Relaxed surfaces of ZrZnGa2 (P4/mmm)

Miller indices refer to the conventional cell with roughly a = 4.1 Å, c = 4.0 Å. A slab's termination, or an adsorbate's site, needn't be the most stable one. Unless it was free, the lattice is the bulk crystal's, which may come from another functional.

A (111) slab (14 Ga, 7 Zn and 7 Zr atoms), relaxed in r2SCAN:
28
Lattice="5.6997 0 0 2.7953 4.9672 0 0 0 29.0036" pbc="T T F"
Zn 1.425 0.833 7.268
Ga 4.341 0.834 7.264
Ga 2.855 3.374 7.264
Zr 5.705 3.336 7.614
Ga 5.747 1.659 9.784
Ga 4.265 4.195 9.784
Zn 7.207 4.214 9.763
Zr 2.896 1.693 9.858
Zr 0.108 0.063 12.169
Ga 2.959 0.057 12.151
Ga 1.501 2.551 12.151
Zn 4.363 2.551 12.16
Zn 1.561 0.913 14.502
Ga 4.411 0.913 14.502
Ga 2.959 3.397 14.502
Zr 5.809 3.397 14.502
Zr 3.015 1.763 16.835
Zn 7.255 4.242 16.843
Ga 5.863 1.769 16.853
Ga 4.417 4.242 16.853
Zr 0.227 0.133 19.146
Ga 3.075 0.166 19.22
Ga 1.653 2.598 19.22
Zn 4.411 2.579 19.24
Zr 5.913 3.457 21.389
Zn 1.698 0.993 21.735
Ga 4.482 0.992 21.74
Ga 3.062 3.419 21.74

A (100) slab (8 Ga, 4 Zn and 4 Zr atoms), relaxed in r2SCAN with the first 8 atoms held:
16
Lattice="3.9915 0 0 0 4.0687 0 0 0 29.2405" pbc="T T F"
Zr 0 0 11.569
Ga 1.996 2.034 11.569
Ga 1.996 0 13.603
Zn 0 2.034 13.603
Zr 0 0 15.637
Ga 1.996 2.034 15.637
Ga 1.996 0 17.672
Zn 0 2.034 17.672
Ga 1.996 2.034 7.389
Zr 0 0 7.582
Ga 1.996 0 9.51
Zn 0 2.034 9.515
Zr 0 0 19.654
Ga 1.996 2.034 19.83
Zn 0 2.034 21.796
Ga 1.996 0 21.875

A (211) slab (28 Ga, 14 Zn and 14 Zr atoms), relaxed in r2SCAN:
56
Lattice="5.6997 0 0 0.2182 14.0042 0 0 0 26.5897" pbc="T T F"
Ga 3.152 13.802 7.522
Zr 0.075 0.021 7.679
Ga 1.685 11.608 8.161
Zn 4.503 11.592 8.156
Ga 1.688 4.709 8.464
Zn 4.245 4.691 8.471
Ga 0.068 2.521 8.805
Ga 0.163 9.252 8.958
Zr 2.909 2.264 9.144
Zr 3.016 9.368 9.265
Zn 1.532 7.004 9.694
Ga 4.373 7 9.795
Zn 1.716 13.946 10.007
Ga 4.557 13.993 10.006
Zr 0.108 4.661 10.82
Zr 0.211 11.644 10.836
Ga 3.073 11.682 10.78
Ga 2.948 4.59 10.9
Ga 1.478 2.283 11.598
Zn 4.396 2.293 11.586
Ga 1.573 9.288 11.6
Zn 4.489 9.286 11.616
Ga 0.143 6.974 12.394
Zr 2.989 6.97 12.47
Ga 0.293 13.955 12.483
Zr 3.143 13.982 12.489
Zn 1.561 4.615 13.295
Ga 4.411 4.615 13.295
Zn 1.67 11.617 13.295
Ga 4.52 11.617 13.295
Zr 0.134 2.26 14.12
Zr 0.198 9.252 14.101
Ga 3.048 9.28 14.106
Ga 2.979 2.257 14.196
Ga 1.644 6.948 14.991
Zn 4.426 6.938 15.004
Ga 1.768 13.947 14.99
Zn 4.552 13.948 14.974
Ga 0.174 4.641 15.69
Zr 3.015 4.569 15.77
Ga 0.267 11.553 15.81
Zr 3.13 11.59 15.754
Ga 4.484 9.242 16.584
Zn 1.624 9.289 16.583
Ga 4.449 2.231 16.795
Zn 1.59 2.227 16.896
Zr 0.325 13.866 17.325
Zr 0.213 6.967 17.446
Ga 3.178 13.982 17.632
Ga 3.055 6.71 17.785
Ga 1.434 4.522 18.126
Zn 4.578 4.539 18.118
Ga 1.656 11.627 18.429
Zn 4.538 11.642 18.434
Zr 3.048 9.21 18.911
Ga 0.189 9.433 19.068

A (212) slab (32 Ga, 16 Zn and 16 Zr atoms), relaxed in r2SCAN:
64
Lattice="5.6997 0 0 -0.1091 17.2437 0 0 0 25.757" pbc="T T F"
Ga 2.674 16.965 7.365
Zr 5.533 17.18 7.603
Zn 1.237 14.747 8.075
Ga 4.199 14.772 8.061
Ga 1.389 6.066 8.337
Zn 4.202 6.07 8.288
Ga 2.823 3.83 8.588
Ga -0.074 12.431 8.594
Zr 5.666 3.777 8.954
Zr 2.775 12.515 8.985
Zn 1.518 1.455 9.327
Ga 1.39 10.087 9.335
Zn 4.242 10.098 9.333
Ga 4.199 1.437 9.376
Ga 2.843 7.814 9.689
Zr -0.018 7.687 10.19
Ga -0.099 16.299 10.21
Zr 2.759 16.287 10.286
Zn 4.297 13.932 10.825
Zn 1.459 5.276 10.878
Ga 4.274 5.275 10.866
Ga 1.325 13.916 10.851
Ga 0.051 2.847 11.529
Zr 2.896 2.868 11.514
Ga 2.837 11.516 11.528
Zr -0.015 11.54 11.58
Zn 1.481 9.158 12.11
Ga 4.302 9.15 12.149
Ga 1.491 0.5 12.223
Zn 4.362 0.511 12.219
Ga 0.087 6.77 12.838
Zr 2.928 6.767 12.819
Zr -0.023 15.331 12.938
Ga 2.818 15.329 12.919
Zn 4.352 4.345 13.538
Ga 1.523 4.355 13.534
Zn 1.424 12.941 13.647
Ga 4.302 12.949 13.608
Zr 0.117 1.987 14.243
Ga 2.962 2.008 14.228
Ga 0.068 10.583 14.229
Zr 2.919 10.559 14.177
Ga 1.579 8.183 14.906
Zn 4.307 8.167 14.932
Zn 1.446 16.823 14.879
Ga 4.33 16.824 14.891
Zr 0.145 5.812 15.471
Ga 3.004 5.8 15.547
Zr 2.922 14.412 15.566
Ga 0.061 14.285 16.068
Zn 1.495 3.401 16.43
Ga 4.514 3.419 16.381
Ga 1.515 12.012 16.422
Zn 4.363 12.001 16.424
Zr 3.047 1.078 16.803
Zr 0.13 9.584 16.772
Ga 0.191 1.026 17.169
Ga 2.979 9.668 17.163
Ga 1.516 16.033 17.42
Zn 4.402 16.029 17.469
Ga 4.405 7.327 17.696
Zn 1.668 7.352 17.681
Zr 3.071 4.919 18.154
Ga 0.231 5.134 18.392
